Relaxed structures: CaHI

In CaHI, every I atom was replaced by Cl or Br. Each began in the structure of CaHI, and the atoms and the lattice relaxed within its symmetry.

CaHI (P63/mmc), relaxed in PBE (VASP):
{"group": "P6_3/mmc", "cell": {"a": 4.05, "c": 9.572}, "sites": [["Ca", "2d", "1/3", "2/3", 0.75], ["H", "2c", "1/3", "2/3", 0.25], ["I", "2a", 0, 0, 0]]}

CaHCl (P63/mmc), relaxed in PBE (VASP):
{"group": "P6_3/mmc", "cell": {"a": 3.847, "c": 8.171}, "sites": [["Ca", "2d", "1/3", "2/3", 0.75], ["Cl", "2a", 0, 0, 0], ["H", "2c", "1/3", "2/3", 0.25]]}

CaHBr (P63/mmc), relaxed in PBE (VASP):
{"group": "P6_3/mmc", "cell": {"a": 3.921, "c": 8.781}, "sites": [["Br", "2a", 0, 0, 0], ["Ca", "2d", "1/3", "2/3", 0.75], ["H", "2c", "1/3", "2/3", 0.25]]}

CaHBr (P63/mmc), held on the lattice of CaHI, relaxed in PBE (VASP):
{"group": "P6_3/mmc", "cell": {"a": 4.051, "c": 9.572}, "sites": [["Br", "2a", 0, 0, 0], ["Ca", "2d", "1/3", "2/3", 0.75], ["H", "2c", "1/3", "2/3", 0.25]]}
